Relaxed surfaces of CuCl2HOCd (P-3m1)

Miller indices refer to the conventional cell with roughly a = 3.7 Å, c = 16.8 Å. A slab's termination, or an adsorbate's site, needn't be the most stable one. Unless it was free, the lattice is the bulk crystal's, which may come from another functional.

A (10-14) slab (10 Cd, 20 Cl, 10 Cu, 10 H and 10 O atoms), relaxed in r2SCAN+rVV10 with the first 22 atoms held:
60
Lattice="3.6813 0 0 0 21.2511 0 0 0 27.4678" pbc="T T F"
H 0 16.411 12.018
O 0 6.191 12.322
Cl 0 9.69 12.291
Cd 1.841 18.633 12.357
Cl 0 20.474 12.409
Cl 0 2.897 12.508
Cd 1.841 4.738 12.561
Cl 0 13.681 12.627
O 0 17.18 12.595
H 0 6.96 12.9
Cu 1.841 9.835 13.728
Cu 0 11.622 13.74
H 1.841 14.497 14.568
Cl 1.841 7.777 14.841
O 1.841 4.278 14.873
Cd 0 16.72 14.907
Cl 1.841 18.561 14.96
Cl 1.841 0.984 15.059
Cd 0 2.825 15.111
O 1.841 15.267 15.145
Cl 1.841 11.767 15.177
H 1.841 5.047 15.45
H 0 10.621 6.81
Cl 0 13.602 7.326
Cl 0 7.011 7.358
O 0 10.124 7.634
Cd 1.841 8.841 7.847
Cu 1.841 12.952 8.593
Cl 1.841 0.791 8.894
Cu 0 14.679 9.301
H 1.841 18.427 9.482
Cl 1.841 4.748 9.911
O 1.841 7.996 9.945
Cl 1.841 15.965 9.906
Cd 0 20.635 9.875
Cd 0 6.58 10.022
Cl 1.841 11.279 10.032
O 1.841 19.148 10.118
Cu 0 12.451 10.639
H 1.841 8.636 10.665
Cu 1.841 14.121 11.166
Cu 0 7.336 16.302
Cu 1.841 9.007 16.829
H 0 12.822 16.803
O 0 2.309 17.35
Cl 0 10.178 17.436
Cd 1.841 14.877 17.446
O 0 13.462 17.523
Cd 1.841 0.823 17.592
Cl 0 5.493 17.562
Cl 0 16.71 17.557
H 0 3.031 17.986
Cu 1.841 6.779 18.167
Cl 0 20.667 18.574
Cu 0 8.506 18.875
Cd 0 12.617 19.621
O 1.841 11.334 19.833
Cl 1.841 7.856 20.142
Cl 1.841 14.447 20.11
H 1.841 10.837 20.658

A (10-14) slab (20 Cd, 40 Cl, 20 Cu, 20 H and 20 O atoms), relaxed in r2SCAN+rVV10 with the first 32 atoms held:
120
Lattice="7.3627 0 0 0 21.2511 0 0 0 27.1435" pbc="T T F"
H 1.841 12.7 11.462
H 5.522 12.7 11.462
Cu 0 15.575 12.291
Cu 3.681 15.575 12.291
Cu 1.841 17.362 12.303
Cu 5.522 17.362 12.303
H 0 20.237 13.131
H 3.681 20.237 13.131
O 0 10.017 13.435
O 3.681 10.017 13.435
Cl 0 13.517 13.404
Cl 3.681 13.517 13.404
Cd 1.841 1.208 13.47
Cd 5.522 1.208 13.47
Cl 0 3.049 13.522
Cl 3.681 3.049 13.522
Cl 0 6.723 13.621
Cl 3.681 6.723 13.621
Cd 1.841 8.564 13.674
Cd 5.522 8.564 13.674
Cl 0 17.507 13.74
Cl 3.681 17.507 13.74
O 0 21.006 13.708
O 3.681 21.006 13.708
H 0 10.787 14.013
H 3.681 10.787 14.013
Cu 1.841 13.662 14.841
Cu 5.522 13.662 14.841
Cu 0 15.449 14.853
Cu 3.681 15.449 14.853
H 1.841 18.324 15.681
H 5.522 18.324 15.681
Cl 0.013 5.812 6.947
Cl 3.691 6.118 7.299
Cl 3.629 0.052 7.396
Cl 0.035 17.017 7.916
H 3.678 14.434 8.013
Cu 3.432 19.276 7.986
Cu 1.604 21.176 7.951
H 3.741 2.437 8.207
H 7.327 2.478 8.16
Cu 7.317 19.136 8.236
Cd 1.852 4.716 8.29
Cd 5.541 4.742 8.309
Cl 3.676 17.201 8.322
Cl 6.894 21.234 8.33
Cl 0 10.632 8.428
Cl 3.683 10.625 8.433
O 0.003 13.647 8.575
H 0.008 14.603 8.648
O 0.018 3.265 8.709
O 3.705 3.277 8.677
O 3.683 13.733 8.671
Cd 1.854 12.468 8.758
Cd 5.512 12.47 8.758
Cu 5.756 17.52 9.488
Cu 1.651 17.694 9.485
H 1.863 0.822 10.649
H 5.513 0.862 10.613
Cl 1.838 4.964 10.825
Cl 5.541 4.979 10.84
Cl 5.528 15.497 10.844
Cl 1.833 15.557 10.832
Cu 7.291 19.04 10.806
Cd 0.001 3.033 10.948
Cd 3.691 3.065 10.94
Cl 1.839 8.632 11.035
Cl 5.525 8.633 11.035
O 1.846 11.873 10.97
O 5.518 11.873 10.97
Cl 5.174 19.287 10.972
Cd 0.001 10.475 11.13
Cd 3.682 10.468 11.148
Cl 2.023 19.386 11.078
O 1.853 1.616 11.194
O 5.515 1.623 11.202
O 1.847 8.149 15.941
O 5.509 8.156 15.95
Cd 7.362 20.549 16.014
Cd 3.681 20.555 15.996
Cl 1.838 1.14 16.108
Cl 5.524 1.14 16.109
Cl 5.34 11.637 16.066
Cd 3.672 6.707 16.203
Cd 7.362 6.739 16.196
Cl 2.189 11.737 16.171
O 1.844 19.15 16.173
O 5.517 19.15 16.173
Cl 1.821 4.794 16.304
Cl 5.525 4.808 16.318
Cu 0.071 11.983 16.337
Cl 1.835 15.526 16.299
Cl 5.53 15.466 16.312
H 1.85 8.91 16.531
H 5.499 8.95 16.495
Cu 5.711 13.329 17.659
Cu 1.607 13.504 17.656
O 7.344 6.507 18.435
Cd 1.851 18.554 18.385
Cd 5.508 18.555 18.385
O 3.658 6.495 18.467
H 7.355 16.42 18.495
O 3.68 17.29 18.473
O 7.36 17.377 18.569
Cl 0 20.392 18.716
Cl 3.68 20.399 18.71
Cd 1.822 5.03 18.835
Cl 0.469 9.789 18.814
Cl 3.686 13.822 18.821
Cd 5.51 5.057 18.853
H 3.622 7.335 18.936
Cu 0.045 11.887 18.907
H 0.036 7.295 18.984
H 3.685 16.59 19.131
Cu 5.758 9.847 19.193
Cu 3.931 11.747 19.158
Cl 7.328 14.007 19.228
Cl 3.733 9.72 19.747
Cl 3.672 3.654 19.844
Cl 7.349 3.96 20.197

A (0001) slab (2 Cd, 4 Cl, 2 Cu, 2 H and 2 O atoms), relaxed in r2SCAN+rVV10:
12
Lattice="3.6813 0 0 -1.8407 3.1881 0 0 0 28.3815" pbc="T T F"
Cl 1.841 1.063 7.19
Cd 0 2.125 8.694
O 0 0 9.714
H 0 0 10.675
Cl 0 2.125 12.494
Cu 1.841 1.063 13.472
Cu 0 2.125 14.909
Cl 1.841 1.063 15.888
H 0 0 17.706
O 0 0 18.668
Cd 1.841 1.063 19.687
Cl 0 2.125 21.191

A (10-16) slab (10 Cd, 20 Cl, 10 Cu, 10 H and 10 O atoms), relaxed in r2SCAN+rVV10 with the first 24 atoms held:
60
Lattice="3.6813 0 0 0 25.5909 0 0 0 26.094" pbc="T T F"
Cu 0 8.592 11.113
O 0 14.267 11.099
Cd 1.841 15.738 11.155
Cl 1.841 4.605 11.426
H 1.841 1.808 11.478
Cl 0 17.532 11.574
Cl 0 21.112 12.403
H 1.841 11.245 12.498
Cl 1.841 8.448 12.551
Cd 1.841 22.906 12.821
Cu 0 4.46 12.863
O 0 24.377 12.877
Cu 1.841 6.209 13.231
O 1.841 11.884 13.217
Cd 0 13.355 13.273
Cl 0 2.222 13.543
H 0 25.016 13.596
Cl 1.841 15.149 13.691
Cl 1.841 18.729 14.52
H 0 8.861 14.616
Cl 0 6.065 14.668
Cd 0 20.522 14.939
Cu 1.841 2.077 14.981
O 1.841 21.994 14.995
Cl 1.841 9.4 7.402
Cl 0 0.299 8.059
H 1.841 15.858 8.32
Cl 1.841 19.59 8.369
Cu 0 8.482 8.497
Cd 1.841 2.023 8.763
O 0 3.247 8.857
Cl 0 6.307 9.031
O 1.841 16.52 9.019
Cd 0 18.024 9.065
H 0 3.831 9.621
Cu 1.841 9.862 9.641
Cu 1.841 7.288 9.984
Cl 1.841 23.486 10.245
H 0 13.62 10.387
Cl 0 10.947 10.504
Cd 0 25.259 10.74
O 1.841 1.074 10.853
O 0 9.595 15.241
Cd 1.841 11.001 15.354
Cl 1.841 25.313 15.59
H 1.841 22.641 15.707
Cl 0 12.774 15.849
Cu 0 3.382 16.11
Cu 0 0.807 16.453
H 1.841 6.839 16.473
Cd 1.841 18.237 17.029
Cl 1.841 4.363 17.063
O 0 19.74 17.075
O 1.841 7.422 17.237
Cd 0 8.647 17.331
Cu 1.841 2.187 17.597
Cl 0 16.67 17.725
H 0 20.402 17.774
Cl 1.841 10.371 18.035
Cl 0 1.269 18.692

A (01-15) slab (10 Cd, 20 Cl, 10 Cu, 10 H and 10 O atoms), relaxed in r2SCAN+rVV10 with the first 28 atoms held:
60
Lattice="3.6813 0 0 -1.8407 23.3043 0 0 0 29.3838" pbc="T T F"
Cl 1.841 10.195 11.841
O 0 17.858 11.94
O 0 7.627 12.792
Cl 1.841 15.29 12.891
Cl 0 22.793 13.139
Cu 0 0.93 13.245
Cd 1.841 17.841 13.413
H 0 6.926 13.45
Cd 0 9.825 13.645
H 1.841 20.74 13.608
Cu 0 3.432 13.813
Cl 1.841 4.872 13.919
Cl 0 12.376 14.167
O 1.841 20.038 14.266
O 1.841 9.808 15.118
Cl 0 17.471 15.217
Cl 0 1.67 15.465
Cu 1.841 3.111 15.571
Cd 0 20.022 15.738
H 1.841 9.106 15.776
H 0 22.921 15.934
Cd 1.841 12.006 15.971
Cu 1.841 5.612 16.139
Cl 0 7.053 16.244
Cl 1.841 14.557 16.492
O 0 22.219 16.592
O 0 11.989 17.443
Cl 1.841 19.651 17.543
Cl 1.841 4.124 7.99
Cl 1.841 0.58 8.934
H 1.841 15.497 8.94
Cd 0 5.219 9.355
Cl 0 7.779 9.421
Cu 1.841 22.773 9.756
O 1.841 15.767 9.86
Cl 1.841 20.583 10.389
O 1.841 5.458 10.783
Cu 1.841 0.828 11.147
Cd 0 15.75 11.05
H 0 18.509 11.231
Cu 0 21.592 11.216
Cd 1.841 7.651 11.37
H 1.841 4.813 11.496
Cl 0 2.535 11.622
Cl 1.841 4.007 17.762
H 0 1.73 17.887
Cd 1.841 22.195 18.013
Cu 0 5.714 18.237
Cu 0 8.255 18.168
H 0 11.338 18.153
Cd 0 14.096 18.334
O 0 1.085 18.6
Cl 1.841 9.264 18.994
O 1.841 14.08 19.523
Cu 1.841 7.074 19.628
Cd 1.841 1.324 20.029
Cl 0 22.068 19.963
H 1.841 14.35 20.444
Cl 0 5.962 20.45
Cl 0 2.418 21.394

A (0001) slab (4 Cd, 8 Cl, 4 Cu, 4 H and 4 O atoms), relaxed in r2SCAN+rVV10 with the first 14 atoms held:
24
Lattice="3.6813 0 0 -1.8407 3.1881 0 0 0 45.381" pbc="T T F"
Cu 1.841 1.063 13.472
Cu 0 2.125 14.909
Cl 1.841 1.063 15.888
H 0 0 17.706
O 0 0 18.668
Cd 1.841 1.063 19.687
Cl 0 2.125 21.191
Cl 1.841 1.063 24.19
Cd 0 2.125 25.694
O 0 0 26.713
H 0 0 27.675
Cl 0 2.125 29.493
Cu 1.841 1.063 30.472
Cu 0 2.125 31.909
Cl 1.841 1.063 7.19
Cd 0 2.125 8.694
O 0 0 9.714
H 0 0 10.675
Cl 0 2.125 12.494
Cl 1.841 1.063 32.887
H 0 0 34.706
O 0 0 35.668
Cd 1.841 1.063 36.687
Cl 0 2.125 38.191
